Relaxed structures from a DFT study of an O vacancy in a stack of amorphous Al2O3 between TiN(001) electrodes

They can include metastable forms and reference structures, such as a clean host or a free molecule. Learned potentials proposed many of the starting structures, and made any amorphous part.

A periodic cell (Al68N65O101Ti65), relaxed in HSE06:
299
Lattice="10.79 0 0 0 10.79 0 0.0712 -0.8978 25.9764" pbc="T T T"
Ti 6.313 2.323 0.018
N 8.29 2.723 0.031
Ti 3.859 3.926 0.014
N 0.83 7.7 0
N 6.682 0.21 0.05
Ti 8.675 0.636 0.09
Ti 2.068 1.385 0.129
Ti 10.255 3.121 0.102
Ti 7.778 4.773 0.069
Ti 1.21 5.721 0.06
Ti 5.469 6.516 0.119
N 7.465 6.937 0.129
Ti 9.55 7.353 0.102
Ti 2.854 8.164 0.121
N 9.108 9.364 0.073
Ti 0.338 9.674 0.142
Ti 4.672 10.621 0.124
Ti 7.143 8.975 0.188
Ti 3.326 6.044 2.005
Ti 0.024 1.127 2.124
N 2.07 1.506 2.139
Ti 4.108 1.934 2.072
N 6.222 2.338 2.103
Ti 8.33 2.747 2.137
N 10.363 3.17 2.116
Ti 1.626 3.564 2.057
N 3.731 3.993 2.07
Ti 5.814 4.437 2.114
N 7.88 4.821 2.146
Ti 9.949 5.211 2.113
N 1.24 5.646 2.088
N 5.398 6.481 2.146
Ti 0.838 7.706 2.122
N 2.904 8.139 2.135
Ti 5.001 8.553 2.145
Ti 2.504 10.23 2.071
N 4.559 10.643 2.134
Ti 6.628 0.26 2.167
N 8.725 0.681 2.159
Ti 7.462 6.911 2.183
N 9.548 7.31 2.167
N 7.058 8.984 2.17
Ti 9.125 9.39 2.205
N 0.422 9.801 2.166
Ti 4.539 -0.105 4.207
N 10.779 1.118 4.233
Ti 2.058 1.496 4.191
N 4.143 1.947 4.223
Ti 6.247 2.378 4.25
N 8.3 2.77 4.244
Ti 10.342 3.205 4.188
N 1.656 3.604 4.209
Ti 3.761 4 4.202
N 5.796 4.434 4.227
N 9.957 5.261 4.221
Ti 1.278 5.715 4.206
N 3.315 6.088 4.207
Ti 5.349 6.486 4.219
Ti 2.876 8.198 4.224
N 4.981 8.588 4.21
Ti 0.435 9.804 4.242
N 2.487 10.256 4.216
N 6.638 0.283 4.262
Ti 8.72 0.725 4.271
Ti 7.845 4.816 4.252
N 7.468 6.929 4.261
Ti 9.565 7.328 4.285
N 0.818 7.748 4.266
Ti 7.051 9.008 4.289
N 9.119 9.421 4.297
N 4.546 -0.098 6.308
Ti 10.78 1.159 6.348
N 2.058 1.565 6.311
N 6.209 2.377 6.312
N 3.724 4.036 6.282
Ti 5.751 4.452 6.34
N 7.878 4.876 6.337
Ti 10.011 5.304 6.33
N 1.239 5.704 6.294
N 5.381 6.526 6.308
N 2.893 8.184 6.299
Ti 4.99 8.594 6.292
N 7.045 9.016 6.338
N 0.399 9.853 6.344
Ti 6.635 0.266 6.356
N 8.709 0.732 6.366
Ti 4.111 2.013 6.351
Ti 8.285 2.791 6.382
N 10.371 3.226 6.353
Ti 1.679 3.668 6.351
Ti 3.286 6.052 6.382
Ti 7.487 6.992 6.374
N 9.547 7.356 6.36
Ti 0.798 7.74 6.409
Ti 9.103 9.438 6.37
Ti 2.468 10.279 6.38
Ti 4.429 -0.141 8.328
Ti 1.987 1.478 8.346
Ti 6.293 2.437 8.33
Ti 3.817 4.034 8.325
Ti 7.888 4.83 8.345
Ti 1.218 5.766 8.34
Ti 5.411 6.517 8.306
Ti 2.958 8.336 8.297
Ti 6.912 9.069 8.336
Ti 8.78 0.837 8.391
Ti 10.271 3.286 8.408
N 9.951 5.33 8.444
Ti 9.516 7.311 8.377
N 4.963 8.623 8.403
Ti 0.455 9.917 8.356
N 10.772 1.176 8.509
N 4.117 1.976 8.522
N 1.655 3.687 8.52
N 5.819 4.458 8.517
N 2.444 10.3 8.546
N 6.611 0.314 8.57
N 8.303 2.818 8.571
N 3.371 6.154 8.567
N 7.432 6.993 8.59
N 9.097 9.471 8.625
N 0.806 7.81 8.711
Al 1.659 3.761 10.426
Al 3.491 6.355 10.43
O 4.565 0.034 10.507
Al 6.528 0.314 10.511
O 2.138 1.777 10.53
Al 4.077 1.928 10.487
O 6.047 2.204 10.477
Al 7.295 7.065 10.495
O 3.584 3.857 10.552
O 7.843 5.133 10.605
O 1.678 5.76 10.629
Al 1.072 8.116 10.552
O 2.94 8.196 10.606
O 7.042 9.105 10.602
Al 8.996 9.476 10.578
O 8.492 0.494 10.727
O 10.664 3.716 10.697
O 5.381 6.65 10.654
O 0.269 9.785 10.663
O 9.169 7.575 10.78
Al 6.838 3.681 11.013
Al 1.204 0.431 11.252
Al 9.304 4.464 11.447
Al 3.762 9.553 11.472
O 8.291 3.029 11.951
O 0.072 1.416 12.212
Al 9.023 1.388 12.166
O 0.916 7.608 12.245
O 2.46 -0.31 12.338
O 6.373 0.132 12.34
O 4.245 2.159 12.32
O 5.813 4.508 12.318
O 3.559 5.902 12.264
Al 3.791 3.946 12.362
O 7.142 7.25 12.449
O 1.849 4.007 12.513
Al 1.684 5.924 12.478
Al 5.414 6.462 12.462
O 8.707 9.32 12.527
Al 9.08 7.421 12.621
Al 6.823 9.193 12.599
O 4.906 8.797 12.684
O 9.533 5.622 12.816
Al 0.88 2.661 13.195
Al 5.269 1.088 13.332
O 8.978 0.796 13.898
Al 5.993 3.67 13.893
Al 0.869 8.157 13.965
O 10.257 3.359 14.085
O 6.381 2.088 14.178
O 4.232 3.953 14.189
O 1.01 6.14 14.195
O 4.983 6.791 14.207
O 9.836 7.993 14.204
Al 2.396 -0.092 14.25
O 2.069 2.02 14.293
O 2.595 8.654 14.334
Al 9.048 9.726 14.349
Al 10.306 5.183 14.424
Al 4.301 8.42 14.364
O 0.599 10.022 14.445
O 4.227 0.236 14.541
O 7.178 9.418 14.583
Al 9.406 2.05 15.03
O 6.522 4.819 15.084
Al 2.774 3.428 15.331
Al 4.798 5.471 15.344
O 3.136 5.202 15.808
O 9.341 5.354 15.911
O 2.324 0.16 16.147
O 8.23 2.748 16.135
O 1.146 3.95 16.129
O 4.827 8.779 16.113
Al 6.363 9.758 16.111
Al 0.476 -0.205 16.152
O 10.599 1.493 16.214
O 9.462 10.01 16.187
Al 7.769 4.486 16.278
Al 4.03 0.854 16.414
O 5.942 0.664 16.568
O 3.619 2.626 16.706
Al 1.927 5.489 16.993
O 5.107 6.141 16.983
Al 6.944 1.987 17.187
Al 0.459 2.766 17.218
O 2.446 7.34 17.41
Al 4.195 7.611 17.36
O 6.338 3.601 17.517
O 7.197 9.252 17.628
O 7.717 5.675 17.677
Al 9.402 6.146 17.654
O 0.418 6.086 17.812
Al 8.97 9.504 17.789
O 0.903 9.744 17.759
O 9.662 7.889 17.997
Al 6.083 5.24 18.12
O 3.864 0.578 18.207
Al 0.877 7.962 18.177
O 1.511 1.86 18.276
Al 2.119 0.181 18.401
O 10.163 3.613 18.389
Al 2.98 2.895 18.479
O 2.138 4.467 18.457
O 7.977 1.388 18.597
O 4.959 7.792 18.936
Al 6.37 8.789 19.176
Al 8.975 2.682 19.35
Al 0.508 4.875 19.271
O 9.327 9.888 19.513
O 5.423 5.193 19.731
O 9.642 5.914 19.756
O 5.768 -0.549 19.89
O 0.585 8.076 19.912
O 5.88 1.879 19.994
O 2.496 0.108 20.112
Al 7.035 0.629 20.067
Al 4.28 0.831 20.08
O 3.712 2.784 20.076
O 7.797 3.778 20.098
O 7.589 7.913 20.062
Al 9.509 7.959 20.061
Al 5.952 3.568 20.409
Al 4.597 6.708 20.406
O 2.904 6.757 20.445
O 9.938 1.866 20.562
O 0.874 4.262 20.838
Al 9.652 0.128 20.952
Al 8.705 5.025 21.024
Al 1.838 7.881 21.175
O 7.944 0.209 21.515
O 5.41 7.49 21.747
Al 2.081 0.266 21.864
O 4.016 0.969 21.938
Al 0.066 2.783 21.889
Al 7.323 7.633 21.867
O 9.242 8.007 21.855
O 0.212 -0.066 21.985
Al 3.664 2.934 22.027
O 7.478 5.827 21.962
O 1.807 2.221 22.063
O 5.561 3.647 22.094
O 2.408 9.238 22.094
O 9.615 4.076 22.163
Al 1.499 5.155 22.218
O 0.933 6.81 22.276
O 3.196 4.759 22.455
Al 6.606 4.702 23.127
Al 10.401 7.613 23.177
O 6.857 8.749 23.241
Al 7.402 -0.268 23.273
Al 5.093 8.077 23.531
O 10.684 1.974 23.679
O 0.914 4.298 23.68
O 1.995 0.322 23.84
Al 4.453 0.806 23.777
O 6.229 0.919 23.82
O 3.598 2.543 23.845
O 3.342 7.37 23.842
Al 10.745 0.053 23.862
Al 9.719 4.519 23.941
Al 3.739 5.606 23.919
O 5.494 5.811 23.917
Al 2.489 9.178 23.911
O 4.334 9.714 23.905
O 8.973 -0.263 23.991
Al 1.692 2.446 23.97
O 9.656 6.309 24.023
O 0.512 8.936 23.988
O 7.937 4.082 24.056
N 3.386 5.158 25.711
N 10.855 0.166 25.904
N 4.24 0.949 25.853
N 1.714 2.609 25.868
N 5.868 3.501 25.935
N 10.01 4.301 25.875
N 5.137 7.699 25.893
N 2.546 9.264 25.894

A periodic cell (Al68N65O101Ti65, net moment 1 μB), relaxed in HSE06:
299
Lattice="10.79 0 0 0 10.79 0 0.0712 -0.8978 25.9764" pbc="T T T"
Ti 6.311 2.317 0.023
N 8.283 2.725 0.04
Ti 3.857 3.933 0.021
N 0.825 7.705 0.017
N 6.672 0.205 0.068
Ti 8.664 0.631 0.096
Ti 2.066 1.383 0.131
Ti 10.249 3.123 0.099
Ti 7.773 4.771 0.069
Ti 1.212 5.735 0.063
Ti 5.456 6.524 0.13
N 7.459 6.941 0.146
Ti 9.539 7.358 0.101
Ti 2.862 8.167 0.135
N 9.098 9.365 0.084
Ti 0.334 9.673 0.147
Ti 4.662 10.609 0.134
Ti 7.129 8.976 0.2
Ti 3.323 6.041 2.013
Ti 0.022 1.121 2.135
N 2.066 1.504 2.14
Ti 4.104 1.932 2.081
N 6.218 2.333 2.109
Ti 8.329 2.744 2.144
N 10.361 3.168 2.115
Ti 1.624 3.561 2.064
N 3.728 3.99 2.076
Ti 5.813 4.429 2.132
N 7.877 4.818 2.149
Ti 9.944 5.213 2.121
N 1.235 5.645 2.093
Ti 0.832 7.706 2.135
N 2.901 8.137 2.146
Ti 2.496 10.23 2.079
N 4.554 10.64 2.143
Ti 6.623 0.259 2.181
N 8.722 0.678 2.164
N 5.395 6.478 2.156
Ti 7.461 6.907 2.192
N 9.545 7.307 2.169
Ti 4.997 8.549 2.167
N 7.054 8.981 2.178
Ti 9.124 9.384 2.213
N 0.419 9.798 2.173
Ti 4.535 -0.114 4.216
N 10.779 1.111 4.236
Ti 2.057 1.489 4.194
N 4.142 1.939 4.225
N 8.299 2.763 4.244
Ti 10.339 3.201 4.189
N 1.655 3.597 4.212
Ti 3.759 3.993 4.209
N 5.795 4.426 4.228
N 9.956 5.256 4.223
Ti 1.277 5.71 4.217
N 3.314 6.082 4.213
Ti 5.346 6.481 4.226
Ti 2.877 8.191 4.237
N 4.979 8.581 4.223
Ti 0.435 9.795 4.246
N 2.485 10.249 4.222
N 6.637 0.276 4.268
Ti 8.72 0.718 4.276
Ti 6.249 2.367 4.251
Ti 7.845 4.809 4.258
N 7.466 6.921 4.265
Ti 9.561 7.32 4.288
N 0.816 7.742 4.269
Ti 7.048 9.002 4.298
N 9.118 9.413 4.302
N 4.548 -0.111 6.313
Ti 10.782 1.15 6.34
N 2.061 1.554 6.312
Ti 4.115 2.002 6.349
N 6.211 2.365 6.311
Ti 1.676 3.654 6.348
N 3.724 4.026 6.287
Ti 5.753 4.44 6.322
N 7.879 4.864 6.336
Ti 10.014 5.29 6.326
N 1.239 5.693 6.3
N 5.381 6.514 6.315
N 2.891 8.171 6.306
Ti 4.987 8.583 6.295
N 7.047 9.006 6.348
N 0.399 9.843 6.345
Ti 6.639 0.256 6.353
N 8.713 0.722 6.368
Ti 8.288 2.779 6.376
N 10.374 3.216 6.354
Ti 3.285 6.039 6.38
Ti 7.49 6.98 6.376
N 9.548 7.345 6.365
Ti 0.795 7.731 6.405
Ti 9.108 9.43 6.372
Ti 2.466 10.268 6.383
Ti 4.432 -0.154 8.331
Ti 1.991 1.462 8.346
Ti 6.298 2.425 8.327
Ti 3.821 4.014 8.325
Ti 7.884 4.81 8.343
Ti 1.219 5.753 8.344
Ti 5.413 6.503 8.315
Ti 2.954 8.319 8.306
Ti 6.917 9.048 8.344
Ti 8.79 0.825 8.392
Ti 10.275 3.277 8.422
N 9.95 5.317 8.434
Ti 9.513 7.296 8.383
N 4.966 8.609 8.408
Ti 0.463 9.892 8.36
N 10.778 1.16 8.494
N 4.124 1.959 8.513
N 1.663 3.672 8.509
N 5.816 4.442 8.477
N 3.371 6.132 8.547
N 2.45 10.285 8.546
N 6.621 0.298 8.552
N 8.308 2.803 8.558
N 7.434 6.97 8.585
N 9.105 9.458 8.594
N 0.803 7.793 8.7
Al 1.659 3.723 10.433
Al 3.489 6.303 10.413
O 4.582 0.011 10.491
Al 6.559 0.297 10.489
O 2.147 1.748 10.496
Al 4.082 1.908 10.483
O 6.06 2.181 10.458
O 3.594 3.858 10.525
Al 7.31 6.999 10.498
O 10.643 3.66 10.587
O 7.83 5.076 10.58
O 1.654 5.776 10.593
O 5.386 6.604 10.616
Al 1.046 8.061 10.578
O 2.918 8.149 10.573
O 7.084 9.102 10.556
Al 9.025 9.463 10.557
O 0.261 9.761 10.626
O 8.538 0.489 10.694
O 9.199 7.551 10.72
Al 6.834 3.636 11.08
Al 1.212 0.398 11.232
Al 9.313 4.411 11.388
Al 3.776 9.497 11.412
O 8.317 2.989 11.949
O 0.128 1.408 12.216
Al 9.077 1.36 12.158
O 3.55 5.914 12.244
O 2.453 -0.39 12.262
O 6.426 0.1 12.294
O 4.222 2.121 12.304
O 5.781 4.407 12.317
O 0.832 7.582 12.283
Al 3.819 3.947 12.354
O 1.83 3.981 12.387
Al 1.673 5.92 12.445
O 7.184 7.238 12.396
Al 5.339 6.678 12.453
O 4.965 8.622 12.508
Al 6.884 9.164 12.545
O 8.757 9.303 12.492
Al 9.175 7.404 12.573
O 9.583 5.58 12.717
Al 0.959 2.644 13.222
Al 5.243 0.984 13.261
O 8.995 0.77 13.877
Al 5.918 3.625 13.922
O 10.287 3.305 14.057
Al 2.443 -0.391 14.17
O 4.321 -0.248 14.182
O 6.216 2.016 14.23
O 4.19 4.026 14.195
O 1.032 6.025 14.15
O 5.008 6.883 14.225
O 9.772 7.932 14.214
Al 0.844 8.02 14.162
O 2.162 2.199 14.347
Al 10.319 5.109 14.314
O 2.627 8.536 14.261
Al 4.375 8.584 14.339
Al 9.062 9.694 14.353
O 0.619 9.979 14.415
O 7.17 9.427 14.571
Al 9.456 2 15.025
O 6.504 4.786 15.073
Al 4.819 5.545 15.339
Al 2.788 3.509 15.408
O 9.295 5.337 15.72
O 3.183 5.245 15.912
O 2.458 0.139 15.958
Al 0.553 -0.221 16.12
O 8.231 2.699 16.081
Al 6.328 9.797 16.099
O 10.678 1.497 16.202
O 1.15 4.002 16.191
Al 7.773 4.447 16.246
O 4.83 8.808 16.151
O 9.468 10.057 16.174
O 5.821 0.706 16.574
Al 3.947 0.912 16.629
O 3.6 2.68 16.842
Al 1.901 5.563 17.034
O 5.205 6.198 16.98
Al 6.927 1.998 17.157
Al 0.45 2.797 17.238
Al 9.428 6.354 17.215
Al 4.218 7.624 17.366
O 6.428 3.646 17.51
O 2.491 7.33 17.504
O 7.832 5.707 17.601
O 7.178 9.354 17.631
O 0.317 6.1 17.782
Al 8.958 9.589 17.791
O 0.934 9.896 17.791
O 9.575 7.946 18.002
Al 0.855 8.036 18.002
Al 6.191 5.304 18.109
O 3.776 0.504 18.324
O 1.505 1.924 18.334
O 10.131 3.61 18.399
O 2.071 4.579 18.534
Al 2.023 0.252 18.615
O 7.941 1.414 18.59
Al 2.908 3.038 18.581
O 4.97 7.824 18.952
Al 6.371 8.836 19.18
Al 0.382 4.959 19.294
Al 8.956 2.698 19.352
O 9.313 9.946 19.513
O 5.471 5.222 19.707
O 0.611 8.107 19.806
O 5.757 -0.518 19.933
O 5.857 1.92 20.002
O 9.708 5.97 19.975
Al 9.527 7.897 20.025
Al 7.019 0.666 20.072
Al 4.261 0.872 20.149
O 3.681 2.821 20.138
O 7.807 3.804 20.137
O 7.582 7.934 20.057
O 2.458 0.193 20.262
Al 5.974 3.611 20.423
Al 4.611 6.727 20.384
O 2.928 6.74 20.525
O 9.922 1.87 20.566
O 0.845 4.248 20.843
Al 9.63 0.131 20.967
Al 8.72 5.034 21.094
Al 1.815 7.898 21.117
O 7.923 0.254 21.534
O 5.418 7.502 21.737
O 9.242 8.076 21.849
Al 0.065 2.795 21.863
Al 7.344 7.668 21.853
O 0.176 -0.026 22.037
Al 2.039 0.285 21.968
O 4.045 1.018 21.998
O 7.487 5.86 22.006
O 1.793 2.24 22.128
Al 3.674 2.961 22.066
O 5.566 3.684 22.109
O 2.37 9.234 22.106
O 9.603 4.041 22.218
Al 1.499 5.179 22.192
O 0.915 6.833 22.247
O 3.187 4.762 22.482
Al 6.606 4.735 23.145
Al 10.391 7.63 23.155
O 6.84 8.785 23.227
Al 7.394 -0.238 23.269
Al 5.073 8.127 23.442
O 0.927 4.348 23.711
Al 4.449 0.827 23.808
O 10.683 1.996 23.756
Al 10.724 0.073 23.895
O 1.992 0.303 23.875
O 6.228 0.937 23.866
O 3.591 2.573 23.891
Al 3.736 5.623 23.926
O 5.488 5.821 23.948
O 3.354 7.388 23.859
Al 2.47 9.164 23.916
O 4.325 9.727 23.912
O 8.953 -0.247 24.02
Al 1.672 2.525 23.997
Al 9.729 4.526 23.96
O 9.661 6.323 24.029
O 0.496 8.936 24.011
O 7.929 4.106 24.084
N 3.384 5.164 25.725
N 10.848 0.165 25.927
N 4.234 0.949 25.871
N 1.712 2.621 25.895
N 10.007 4.307 25.891
N 2.543 9.263 25.907
N 5.865 3.5 25.955
N 5.123 7.691 25.966

A periodic cell (Al68N65O101Ti65), relaxed in HSE06:
299
Lattice="10.79 0 0 0 10.79 0 0.0712 -0.8978 25.9764" pbc="T T T"
Ti 6.313 2.339 0.019
N 8.295 2.72 0.047
Ti 3.853 3.939 0.008
Ti 7.795 4.78 0.023
N 0.834 7.708 0.022
N 6.68 0.216 0.069
Ti 8.685 0.605 0.096
Ti 2.063 1.419 0.121
Ti 10.259 3.111 0.059
Ti 1.222 5.719 0.062
Ti 5.481 6.473 0.098
N 7.472 6.921 0.122
Ti 9.544 7.349 0.079
Ti 2.858 8.178 0.121
N 9.109 9.356 0.054
Ti 0.335 9.692 0.145
Ti 4.66 10.65 0.127
Ti 7.141 8.97 0.17
Ti 3.327 6.05 2.002
Ti 0.028 1.115 2.128
N 2.073 1.486 2.127
Ti 4.113 1.903 2.065
N 6.225 2.317 2.097
Ti 8.338 2.724 2.142
N 10.369 3.151 2.097
Ti 1.624 3.569 2.066
N 3.735 3.982 2.056
Ti 5.824 4.413 2.117
N 7.882 4.8 2.124
Ti 9.95 5.187 2.11
N 1.244 5.638 2.09
N 5.404 6.469 2.131
N 9.548 7.286 2.15
Ti 0.848 7.681 2.132
N 2.908 8.121 2.137
Ti 5.002 8.545 2.136
Ti 2.518 10.193 2.079
N 4.562 10.624 2.135
Ti 6.622 0.235 2.166
N 8.727 0.659 2.158
Ti 7.462 6.893 2.17
N 7.058 8.962 2.155
Ti 9.122 9.362 2.195
N 0.427 9.778 2.164
Ti 4.539 -0.142 4.202
N 10.781 1.075 4.226
Ti 2.057 1.458 4.186
N 4.145 1.906 4.209
Ti 6.253 2.34 4.231
N 8.302 2.729 4.221
Ti 10.336 3.163 4.178
N 1.656 3.563 4.197
Ti 3.768 3.958 4.196
N 5.799 4.392 4.207
Ti 7.841 4.779 4.243
N 9.958 5.219 4.202
Ti 1.285 5.672 4.206
N 3.317 6.048 4.199
Ti 5.351 6.442 4.205
N 7.467 6.885 4.247
N 0.821 7.703 4.25
Ti 2.884 8.151 4.21
N 4.981 8.546 4.203
Ti 0.438 9.758 4.237
N 2.491 10.21 4.208
N 6.641 0.241 4.253
Ti 8.727 0.672 4.266
Ti 9.562 7.284 4.27
Ti 7.051 8.962 4.273
N 9.121 9.373 4.288
N 4.552 -0.168 6.303
Ti 6.636 0.187 6.343
Ti 10.787 1.084 6.327
N 2.066 1.488 6.284
Ti 4.119 1.953 6.33
N 6.212 2.319 6.289
Ti 8.288 2.724 6.335
N 10.372 3.156 6.337
Ti 1.673 3.573 6.312
N 3.72 3.978 6.265
Ti 5.746 4.404 6.285
N 7.876 4.816 6.315
Ti 10.008 5.239 6.297
N 1.236 5.639 6.293
N 5.373 6.464 6.299
N 9.553 7.29 6.344
N 2.889 8.116 6.324
Ti 4.979 8.524 6.291
N 7.044 8.947 6.33
N 0.402 9.788 6.33
N 8.71 0.659 6.355
Ti 3.28 5.992 6.375
Ti 7.482 6.929 6.359
Ti 0.81 7.698 6.374
Ti 9.107 9.364 6.354
Ti 2.478 10.219 6.351
Ti 4.437 -0.241 8.322
Ti 1.973 1.399 8.311
Ti 6.306 2.4 8.293
Ti 3.798 3.958 8.297
Ti 7.877 4.736 8.317
Ti 1.219 5.681 8.323
Ti 5.375 6.452 8.312
Ti 9.533 7.219 8.346
Ti 6.937 8.958 8.337
Ti 8.803 0.753 8.375
Ti 10.257 3.222 8.407
N 5.803 4.388 8.41
N 9.944 5.246 8.389
Ti 2.933 8.218 8.382
N 4.969 8.539 8.418
Ti 0.48 9.762 8.356
N 6.619 0.242 8.511
N 10.78 1.078 8.472
N 4.133 1.903 8.479
N 8.307 2.733 8.506
N 1.634 3.591 8.471
N 2.452 10.213 8.503
N 3.345 6.039 8.566
N 7.444 6.876 8.576
N 0.798 7.688 8.63
N 9.121 9.355 8.556
O 4.638 -0.05 10.438
Al 6.553 0.373 10.389
O 2.171 1.622 10.438
Al 4.108 1.913 10.403
Al 1.621 3.525 10.411
O 3.503 3.896 10.419
O 6.075 2.239 10.451
O 10.592 3.58 10.48
Al 3.507 5.887 10.482
Al 7.187 6.823 10.472
O 2.802 8.117 10.524
O 7.201 8.811 10.472
Al 9.116 9.328 10.534
O 8.495 0.36 10.565
O 7.85 5.006 10.591
O 5.384 6.417 10.595
O 0.273 9.623 10.573
O 1.553 5.814 10.74
Al 0.901 7.789 10.691
O 9.666 7.507 10.851
Al 1.209 0.244 11.151
Al 6.816 3.651 11.287
Al 3.758 9.387 11.338
Al 9.352 4.355 11.414
O 8.341 2.904 11.915
O 10.71 1.136 12.014
Al 8.899 1.2 12.095
O 6.602 0.054 12.162
O 4.325 1.907 12.21
O 1.645 3.46 12.24
O 2.46 10.3 12.189
O 3.561 6.022 12.297
O 7.254 7.11 12.332
Al 6.84 9.009 12.28
O 5.038 8.608 12.39
O 5.949 4.588 12.543
Al 5.327 6.466 12.499
O 8.702 9.201 12.492
Al 1.815 5.936 12.557
Al 9.175 7.293 12.703
O 0.937 7.538 12.668
O 9.734 5.453 12.802
Al 3.091 2.789 12.979
Al 0.594 2.282 13.122
Al 5.496 0.942 13.187
O 8.866 0.665 13.831
O 2.05 1.608 13.825
O 6.349 2.15 14.045
Al 5.7 3.705 14.038
Al 2.63 -0.198 14.062
O 4.455 -0.117 14.072
O 1.453 5.115 14.056
O 10.133 2.962 14.157
O 3.898 3.674 14.261
O 5.176 6.996 14.268
Al 8.58 9.703 14.303
Al 10.571 4.703 14.415
Al 1.244 8.229 14.378
O 2.942 8.736 14.35
Al 4.745 8.817 14.356
O 9.258 7.992 14.512
O 6.77 9.438 14.48
O 0.82 10.025 14.644
Al 9.128 1.683 15.266
O 6.281 4.74 15.358
Al 2.632 4.053 15.486
O 9.444 5.497 15.526
Al 4.953 5.943 15.602
O 2.708 0.48 15.97
O 3.22 5.639 15.963
Al 10.122 7.208 15.956
O 8.416 -0.159 16.122
O 0.968 3.919 16.062
Al 1.004 0.088 16.153
Al 7.968 4.733 16.156
Al 6.471 10.075 16.219
O 8.131 2.882 16.26
O 4.938 9.069 16.263
O 10.584 1.411 16.369
O 5.83 0.999 16.623
Al 4.044 1.312 16.751
O 3.496 3.032 16.865
Al 1.999 6.138 17.146
O 5.198 6.505 17.221
O 9.906 8.544 17.241
Al 0.378 2.852 17.281
Al 6.838 2.252 17.403
Al 4.28 8.014 17.519
O 7.748 5.63 17.578
O 2.525 7.786 17.622
O 0.33 6.5 17.698
Al 8.816 9.832 17.743
O 7.089 9.412 17.827
O 1.12 10.155 17.789
Al 0.785 8.359 18.082
O 5.987 3.602 18.151
Al 6.189 5.395 18.21
O 3.861 0.788 18.415
O 1.542 2.15 18.407
O 10.106 3.75 18.394
O 2.003 4.868 18.389
Al 2.905 3.371 18.61
Al 2.124 0.508 18.681
O 7.906 1.506 18.707
Al 0.246 5.238 19.117
O 4.842 8.087 19.176
Al 8.925 2.844 19.362
Al 6.361 8.905 19.358
O 9.302 9.955 19.498
O 5.473 5.488 19.818
O 0.508 8.288 19.854
O 9.669 6.157 20.011
O 5.779 -0.459 20.143
O 3.76 3.243 20.144
Al 4.346 0.784 20.242
Al 7.02 0.779 20.204
O 5.781 1.918 20.183
Al 5.727 3.681 20.201
O 7.776 3.893 20.152
O 7.581 8 20.193
Al 9.471 8.002 20.239
O 2.513 0.234 20.296
O 9.993 1.94 20.45
Al 4.55 6.859 20.509
O 2.839 6.79 20.627
O 0.884 4.452 20.666
Al 9.666 0.225 20.935
Al 8.675 5.12 21.064
Al 1.75 8.016 21.146
Al 0.172 3.022 21.545
O 7.999 0.329 21.586
O 5.388 7.567 21.889
O 0.175 0.049 22.043
Al 2.035 0.375 21.994
O 3.992 1.107 22.023
O 5.562 3.744 22.024
Al 7.299 7.701 21.982
O 9.204 8.181 22.001
O 1.726 2.317 22.082
Al 3.778 3.103 22.07
O 9.655 4.095 22.116
Al 1.566 5.335 22.069
O 7.513 5.92 22.079
O 2.363 9.317 22.123
O 0.857 6.932 22.247
O 3.201 4.844 22.48
Al 6.614 4.709 23.093
Al 10.376 7.667 23.239
Al 7.415 -0.201 23.308
O 6.853 8.829 23.348
O 0.94 4.405 23.616
Al 5.082 8.156 23.624
Al 4.434 0.88 23.816
Al 10.731 0.135 23.909
O 1.986 0.366 23.886
O 6.221 0.969 23.863
O 3.571 2.649 23.88
Al 9.775 4.497 23.895
Al 3.735 5.65 23.941
O 3.317 7.41 23.893
Al 2.468 9.206 23.924
O 4.305 9.779 23.932
O 10.677 2.021 23.955
Al 1.63 2.618 23.957
O 7.963 4.072 24.033
O 5.49 5.744 23.972
O 9.675 6.302 24.041
O 0.512 8.984 24.032
O 8.972 -0.218 24.054
N 3.384 5.174 25.735
N 4.237 0.974 25.859
N 1.736 2.648 25.894
N 5.881 3.497 25.938
N 10.027 4.297 25.869
N 5.145 7.722 25.852
N 2.542 9.288 25.916
N 10.857 0.154 25.962
